Relaxed structures: Fm-3m NaCl(100) on Fm-3m LiF(100)

5 cells of NaCl(100) on 10 of LiF(100), with [031] along [01-2]; the film is strained by +1.0% and +1.0% in the plane and −0.2% along its normal. The learned potential PET-MAD placed the film on the substrate, for up to three pairs of terminations. DFT then relaxed up to 6 Å on each side of the interface, with the rest of the substrate held and the rest of the film rigid, and the same atoms of each slab alone.

The interface (35 Cl, 90 F, 90 Li and 35 Na atoms), relaxed in r2SCAN+rVV10:
250
Lattice="2.8046 8.4139 0 -8.4139 2.8046 0 0 0 50.4" pbc="T T F"
F -4.202 1.402 7.513
F -1.398 1.402 7.513
F -7.007 4.207 7.513
F -4.202 4.207 7.513
F -1.398 4.207 7.513
F -7.007 7.011 7.513
F -4.202 7.011 7.513
F -1.398 7.011 7.513
F 1.407 7.011 7.513
F -4.202 9.816 7.513
Li -5.608 2.803 7.595
Li -2.803 2.803 7.595
Li 0.002 2.803 7.595
Li -5.608 5.607 7.595
Li -2.803 5.607 7.595
Li 0.001 5.607 7.595
Li -5.608 8.412 7.595
Li -2.803 8.412 7.595
Li 0.001 8.412 7.595
Li -5.608 11.217 7.595
Li -4.203 1.404 9.529
Li -1.398 1.404 9.529
F -8.411 2.804 9.54
F -5.607 2.804 9.54
F -2.802 2.804 9.54
F 0.003 2.804 9.54
Li -7.007 4.209 9.529
Li -4.203 4.209 9.529
Li -1.398 4.209 9.529
F -5.607 5.609 9.54
F -2.802 5.609 9.54
F 0.003 5.609 9.54
Li -7.007 7.013 9.529
Li -4.203 7.013 9.529
Li -1.398 7.013 9.529
Li 1.407 7.013 9.529
F -5.607 8.413 9.54
F -2.802 8.413 9.54
F 0.003 8.413 9.54
Li -4.203 9.818 9.529
Li 0 0 11.529
F -4.207 1.402 11.529
F -1.402 1.402 11.529
Li -5.609 2.805 11.529
Li -2.805 2.805 11.529
Li 0 2.805 11.529
F -7.012 4.207 11.529
F -4.207 4.207 11.529
F -1.402 4.207 11.529
F 1.402 4.207 11.529
Li -5.609 5.609 11.529
Li -2.805 5.609 11.529
Li 0 5.609 11.529
F -4.207 7.012 11.529
F -1.402 7.012 11.529
F 1.402 7.012 11.529
Li -5.609 8.414 11.529
Li -2.805 8.414 11.529
Li 0 8.414 11.529
F -4.207 9.816 11.529
F 0 0 13.512
Li -4.207 1.402 13.512
Li -1.402 1.402 13.512
F -5.609 2.805 13.512
F -2.805 2.805 13.512
F 0 2.805 13.512
Li -7.012 4.207 13.512
Li -4.207 4.207 13.512
Li -1.402 4.207 13.512
Li 1.402 4.207 13.512
F -5.609 5.609 13.512
F -2.805 5.609 13.512
F 0 5.609 13.512
Li -4.207 7.012 13.512
Li -1.402 7.012 13.512
Li 1.402 7.012 13.512
F -5.609 8.414 13.512
F -2.805 8.414 13.512
F 0 8.414 13.512
Li -4.207 9.816 13.512
Li 0 0 15.495
F -4.207 1.402 15.495
F -1.402 1.402 15.495
Li -5.609 2.805 15.495
Li -2.805 2.805 15.495
Li 0 2.805 15.495
F -7.012 4.207 15.495
F -4.207 4.207 15.495
F -1.402 4.207 15.495
F 1.402 4.207 15.495
Li -5.609 5.609 15.495
Li -2.805 5.609 15.495
Li 0 5.609 15.495
F -4.207 7.012 15.495
F -1.402 7.012 15.495
F 1.402 7.012 15.495
Li -5.609 8.414 15.495
Li -2.805 8.414 15.495
Li 0 8.414 15.495
F -4.207 9.816 15.495
F 0 0 17.478
Li -4.207 1.402 17.478
Li -1.402 1.402 17.478
F -5.609 2.805 17.478
F -2.805 2.805 17.478
F 0 2.805 17.478
Li -7.012 4.207 17.478
Li -4.207 4.207 17.478
Li -1.402 4.207 17.478
Li 1.402 4.207 17.478
F -5.609 5.609 17.478
F -2.805 5.609 17.478
F 0 5.609 17.478
Li -4.207 7.012 17.478
Li -1.402 7.012 17.478
Li 1.402 7.012 17.478
F -5.609 8.414 17.478
F -2.805 8.414 17.478
F 0 8.414 17.478
Li -4.207 9.816 17.478
F -7.025 4.199 19.45
F -4.199 4.195 19.449
Li -5.611 5.611 19.437
F -1.415 1.394 19.48
Li -5.609 2.791 19.462
Li -2.803 2.791 19.477
Li -0.015 2.804 19.464
F -1.402 4.208 19.467
F 1.393 4.221 19.451
Li -2.791 5.612 19.463
Li -0.002 5.624 19.479
F -4.195 7.021 19.45
F -1.39 7.02 19.48
F 1.393 7.024 19.481
Li -5.612 8.429 19.465
Li -2.792 8.416 19.478
Li -0.001 8.414 19.484
Li 2.79 8.412 19.478
F -4.208 9.816 19.467
F -1.394 9.803 19.479
F -5.61 5.612 21.34
F -5.614 2.784 21.42
F -0.023 2.809 21.426
Li -7.032 4.207 21.41
Li -4.207 4.19 21.407
Li 1.401 4.228 21.416
F -2.782 5.607 21.425
Li -4.189 7.014 21.413
F -5.608 8.438 21.431
Li -1.422 1.399 21.523
F -2.813 2.777 21.485
Li -1.402 4.208 21.473
F 0.008 5.639 21.495
Li -1.384 7.014 21.524
Li 1.398 7.031 21.526
F -2.778 8.406 21.489
F 2.774 8.423 21.491
Li -4.21 9.818 21.473
Li -1.401 9.797 21.523
F -0.001 8.413 21.589
Li -5.607 5.609 23.21
F -4.26 4.225 23.322
F -6.991 4.261 23.329
F -6.958 6.991 23.34
F -4.225 6.959 23.333
Li 0.043 2.845 23.362
Li -5.65 2.851 23.351
F -1.406 4.205 23.437
Li -2.851 5.566 23.36
Li -5.566 8.372 23.372
F -4.206 9.821 23.437
Li -8.351 2.854 23.512
Li -2.853 2.866 23.492
Li 0.041 5.545 23.52
Li -2.868 8.373 23.502
F -4.276 1.441 23.635
F -1.372 1.473 23.648
F -1.443 6.945 23.658
F 1.469 6.98 23.669
Li -0.005 8.42 23.72
Na -5.039 1.708 26.233
Na -1.167 2.225 26.223
Cl -7.333 3.36 26.237
Cl -3.37 3.962 26.237
Cl 0.482 4.52 26.234
Na -1.715 6.257 26.219
Na 2.148 6.769 26.215
Cl -3.971 7.922 26.235
Cl -0.04 8.449 26.287
Na -5.652 5.644 26.364
Cl -5.08 1.726 29.013
Cl -1.154 2.269 29.011
Na -7.339 3.38 29.021
Na -3.387 3.958 29.021
Na 0.499 4.527 29.021
Cl -5.652 5.643 29.041
Cl -1.734 6.216 29.01
Cl 2.192 6.755 29.009
Na -3.966 7.906 29.02
Na -0.04 8.448 29.049
Na -5.091 1.717 31.799
Na -1.164 2.278 31.799
Cl -7.334 3.4 31.799
Cl -3.408 3.961 31.799
Cl 0.519 4.522 31.799
Na -5.652 5.644 31.799
Na -1.725 6.205 31.799
Na 2.201 6.765 31.799
Cl -3.969 7.887 31.799
Cl -0.042 8.448 31.799
Cl -5.091 1.717 34.57
Cl -1.164 2.278 34.57
Na -7.334 3.4 34.57
Na -3.408 3.961 34.57
Na 0.519 4.522 34.57
Cl -5.652 5.644 34.57
Cl -1.725 6.205 34.57
Cl 2.201 6.765 34.57
Na -3.969 7.887 34.57
Na -0.042 8.448 34.57
Na -5.091 1.717 37.342
Na -1.164 2.278 37.342
Cl -7.334 3.4 37.342
Cl -3.408 3.961 37.342
Cl 0.519 4.522 37.342
Na -5.652 5.644 37.342
Na -1.725 6.205 37.342
Na 2.201 6.765 37.342
Cl -3.969 7.887 37.342
Cl -0.042 8.448 37.342
Cl -5.089 1.715 40.101
Cl -1.162 2.276 40.101
Na -7.322 3.404 40.131
Na -3.396 3.965 40.131
Na 0.531 4.526 40.131
Cl -5.65 5.642 40.101
Cl -1.723 6.203 40.101
Cl 2.203 6.764 40.101
Na -3.957 7.892 40.131
Na -0.03 8.453 40.131
Na -5.086 1.715 42.831
Na -1.16 2.276 42.831
Na -5.647 5.642 42.831
Na -1.721 6.203 42.831
Na 2.206 6.764 42.831
Cl -7.331 3.396 42.934
Cl -3.405 3.957 42.934
Cl 0.522 4.518 42.934
Cl -3.966 7.884 42.934
Cl -0.039 8.445 42.934

The strained slab of Fm-3m NaCl(100) alone (35 Cl and 35 Na atoms), relaxed in r2SCAN+rVV10:
70
Lattice="2.8046 8.4139 0 -8.4139 2.8046 0 0 0 30.24" pbc="T T F"
Cl -7.333 3.406 6.759
Cl -3.407 3.963 6.757
Cl 0.518 4.528 6.758
Cl -3.968 7.891 6.762
Cl -0.04 8.452 6.759
Na -5.084 1.719 6.863
Na -1.165 2.284 6.862
Na -5.65 5.646 6.865
Na -1.722 6.205 6.863
Na 2.202 6.771 6.862
Cl -5.09 1.723 9.587
Cl -1.165 2.285 9.588
Na -7.335 3.406 9.552
Na -3.405 3.969 9.552
Na 0.522 4.531 9.554
Cl -5.651 5.65 9.588
Cl -1.726 6.208 9.588
Cl 2.198 6.773 9.59
Na -3.967 7.892 9.556
Na -0.049 8.455 9.552
Na -5.093 1.727 12.348
Na -1.167 2.288 12.348
Cl -7.337 3.41 12.348
Cl -3.41 3.971 12.348
Cl 0.516 4.532 12.348
Na -5.654 5.654 12.348
Na -1.728 6.215 12.348
Na 2.199 6.776 12.348
Cl -3.971 7.897 12.348
Cl -0.045 8.458 12.348
Cl -5.093 1.727 15.119
Cl -1.167 2.288 15.119
Na -7.337 3.41 15.119
Na -3.41 3.971 15.119
Na 0.516 4.532 15.119
Cl -5.654 5.654 15.119
Cl -1.728 6.215 15.119
Cl 2.199 6.776 15.119
Na -3.971 7.897 15.119
Na -0.045 8.458 15.119
Na -5.093 1.727 17.89
Na -1.167 2.288 17.89
Cl -7.337 3.41 17.89
Cl -3.41 3.971 17.89
Cl 0.516 4.532 17.89
Na -5.654 5.654 17.89
Na -1.728 6.215 17.89
Na 2.199 6.776 17.89
Cl -3.971 7.897 17.89
Cl -0.045 8.458 17.89
Cl -5.091 1.726 20.649
Cl -1.165 2.287 20.649
Cl -5.652 5.652 20.649
Cl -1.726 6.213 20.649
Cl 2.201 6.774 20.649
Na -7.325 3.414 20.679
Na -3.398 3.975 20.679
Na 0.528 4.536 20.679
Na -3.96 7.902 20.679
Na -0.033 8.463 20.679
Na -5.089 1.725 23.379
Na -1.163 2.286 23.379
Na -5.65 5.652 23.379
Na -1.724 6.213 23.379
Na 2.203 6.774 23.379
Cl -7.334 3.407 23.483
Cl -3.408 3.967 23.483
Cl 0.519 4.528 23.483
Cl -3.968 7.894 23.483
Cl -0.042 8.455 23.483
